Relaxed structures: P-3m1 HfSe2(0001) on P63mc CdS(11-20)

4 cells of HfSe2(0001) on 1 of CdS(11-20), with [1-100] along [0001]; the film is strained by +4.0% and −4.3% in the plane and +0.5% along its normal. The learned potential PET-MAD placed the film on the substrate, for up to three pairs of terminations. DFT then relaxed up to 6 Å on each side of the interface, with the rest of the substrate held and the rest of the film rigid, and the same atoms of each slab alone.

The strained slab of P-3m1 HfSe2(0001) alone (16 Hf and 32 Se atoms), relaxed in r2SCAN+rVV10:
48
Lattice="6.7608 0 0 0 7.1867 0 0 0 35.84" pbc="T T F"
Se 6.5 0.913 7.018
Se 3.119 2.709 7.017
Se 6.499 4.507 7.017
Se 3.119 6.304 7.018
Hf 1.957 0.913 8.581
Hf 5.337 2.71 8.579
Hf 1.957 4.507 8.579
Hf 5.337 6.303 8.58
Se 4.177 0.913 10.142
Se 0.796 2.711 10.141
Se 4.176 4.506 10.141
Se 0.796 6.303 10.141
Se 6.349 0.913 13.25
Se 2.969 2.71 13.25
Se 6.349 4.506 13.25
Se 2.969 6.303 13.25
Hf 1.804 0.914 14.811
Hf 5.184 2.711 14.811
Hf 1.804 4.508 14.811
Hf 5.184 6.304 14.811
Se 4.027 0.915 16.371
Se 0.647 2.712 16.371
Se 4.027 4.509 16.371
Se 0.647 6.305 16.371
Se 6.349 0.913 19.474
Se 2.969 2.71 19.474
Se 6.349 4.506 19.474
Se 2.969 6.303 19.474
Hf 1.804 0.914 21.034
Hf 5.184 2.711 21.034
Hf 1.804 4.508 21.034
Hf 5.184 6.304 21.034
Se 4.027 0.915 22.594
Se 0.647 2.712 22.594
Se 4.027 4.509 22.594
Se 0.647 6.305 22.594
Se 6.212 0.921 25.71
Se 2.832 2.718 25.71
Se 6.212 4.514 25.71
Se 2.832 6.311 25.71
Hf 1.66 0.915 27.263
Hf 5.041 2.712 27.263
Hf 1.66 4.509 27.263
Hf 5.041 6.306 27.263
Se 3.874 0.92 28.819
Se 0.494 2.717 28.819
Se 3.874 4.514 28.819
Se 0.494 6.31 28.819
